Relaxed structures: Pnma GeS(001) on R-3m CdCN2(01-12)

1 cell of GeS(001) on 2 of CdCN2(01-12), with [010] along [2-1-10]; the film is strained by +0.2% and −1.9% in the plane and +1.4% along its normal. The learned potential PET-MAD placed the film on the substrate, for up to three pairs of terminations. DFT then relaxed up to 6 Å on each side of the interface, with the rest of the substrate held and the rest of the film rigid, and the same atoms of each slab alone.

The interface (14 C, 14 Cd, 20 Ge, 28 N and 20 S atoms), relaxed in r2SCAN+rVV10:
96
Lattice="3.5329 0 0 0 10.5452 0 0 0 56" pbc="T T F"
N 1.77 1.879 6.884
N 1.77 7.151 6.884
C 1.769 0.704 7.196
C 1.769 5.977 7.196
Cd 0.003 3.27 7.283
Cd 0.003 8.543 7.283
N 1.769 4.783 7.533
N 1.769 10.055 7.533
N 3.532 3.132 9.635
N 3.532 8.405 9.635
C 0 1.978 10.043
Cd 1.765 4.621 9.972
C 0 7.251 10.043
Cd 1.765 9.894 9.972
N 0.001 0.822 10.45
N 0.001 6.094 10.45
N 1.766 4.309 12.333
N 1.766 9.581 12.333
Cd 0 0.538 12.809
C 1.766 3.175 12.809
Cd 0 5.811 12.809
C 1.766 8.447 12.809
N 1.766 2.04 13.284
N 1.766 7.313 13.284
N 0 0.22 15.154
N 0 5.492 15.154
Cd 1.766 1.722 15.63
C 0 4.358 15.63
Cd 1.766 6.994 15.63
C 0 9.631 15.63
N 0 3.224 16.106
N 0 8.496 16.106
N 1.766 1.403 17.976
N 1.766 6.676 17.976
C 1.766 0.269 18.451
Cd 0 2.905 18.451
C 1.766 5.542 18.451
Cd 0 8.178 18.451
N 1.766 4.407 18.927
N 1.766 9.68 18.927
N 0 2.64 20.822
N 0 7.854 20.772
C 0 1.485 21.241
C 0 6.723 21.242
Cd 1.766 9.364 21.236
Cd 1.767 4.106 21.311
N 0 0.333 21.657
N 0 5.59 21.72
N 1.766 9.11 23.534
N 1.767 3.888 23.784
Cd 0 0.108 23.979
C 1.766 7.958 23.986
C 1.767 2.696 24.13
Cd 0 5.412 24.057
N 1.767 1.521 24.46
N 1.766 6.836 24.469
Ge 3.529 9.312 26.559
S 3.528 7.181 27.637
S 1.762 10.22 27.879
Ge 1.761 2.147 28.144
Ge 1.762 7.503 29.276
S 3.527 1.917 29.762
S 1.761 5.131 29.79
Ge 3.528 10.051 30.467
Ge 3.528 4.817 31.406
S 3.529 7.169 32.124
S 1.761 10.396 32.056
Ge 1.762 2.207 32.691
Ge 1.764 7.481 33.726
S 3.527 1.903 34.298
S 1.758 5.106 34.361
Ge 3.523 10.075 34.921
Ge 3.525 4.803 35.962
S 1.758 10.378 36.526
S 3.531 7.177 36.587
Ge 1.762 2.207 37.162
Ge 1.764 7.481 38.197
S 3.527 1.903 38.769
S 1.758 5.106 38.832
Ge 3.523 10.075 39.392
Ge 3.525 4.803 40.434
S 1.758 10.378 40.997
S 3.531 7.177 41.058
Ge 1.762 2.207 41.633
Ge 1.764 7.481 42.668
S 3.527 1.903 43.24
S 1.756 5.125 43.349
Ge 3.527 10.102 43.971
Ge 3.523 4.775 44.941
S 1.761 10.421 45.571
S 0.009 7.149 45.686
Ge 1.763 2.248 46.178
Ge 1.773 7.444 47.279
S 3.527 1.908 47.783
S 1.764 4.997 47.786
Ge 3.532 3.989 49.068

The strained slab of Pnma GeS(001) alone (20 Ge and 20 S atoms), relaxed in r2SCAN+rVV10:
40
Lattice="3.5329 0 0 0 10.5452 0 0 0 35.84" pbc="T T F"
Ge 3.529 9.307 6.605
S 3.528 7.207 7.827
S 1.762 10.267 7.918
Ge 1.761 2.179 8.371
Ge 1.761 7.543 9.446
S 3.527 1.913 9.966
S 1.76 5.169 10.013
Ge 3.527 10.05 10.671
Ge 3.526 4.854 11.623
S 1.76 10.406 12.261
S 3.526 7.199 12.353
Ge 1.758 2.221 12.925
Ge 1.76 7.495 13.96
S 3.523 1.917 14.532
S 1.754 5.12 14.595
Ge 3.52 10.088 15.155
Ge 3.521 4.817 16.197
S 3.528 7.191 16.821
S 1.755 10.392 16.76
Ge 1.758 2.221 17.396
Ge 1.76 7.495 18.432
S 3.523 1.917 19.003
S 1.754 5.12 19.066
Ge 3.52 10.088 19.626
Ge 3.521 4.817 20.668
S 1.755 10.392 21.231
S 3.528 7.191 21.293
Ge 1.758 2.221 21.868
Ge 1.76 7.495 22.903
S 3.523 1.917 23.474
S 1.753 5.139 23.583
Ge 3.523 10.116 24.206
Ge 3.519 4.789 25.176
S 1.758 10.434 25.806
S 0.005 7.163 25.921
Ge 1.759 2.262 26.413
Ge 1.77 7.458 27.514
S 3.523 1.922 28.018
S 1.761 5.011 28.02
Ge 3.528 4.003 29.303
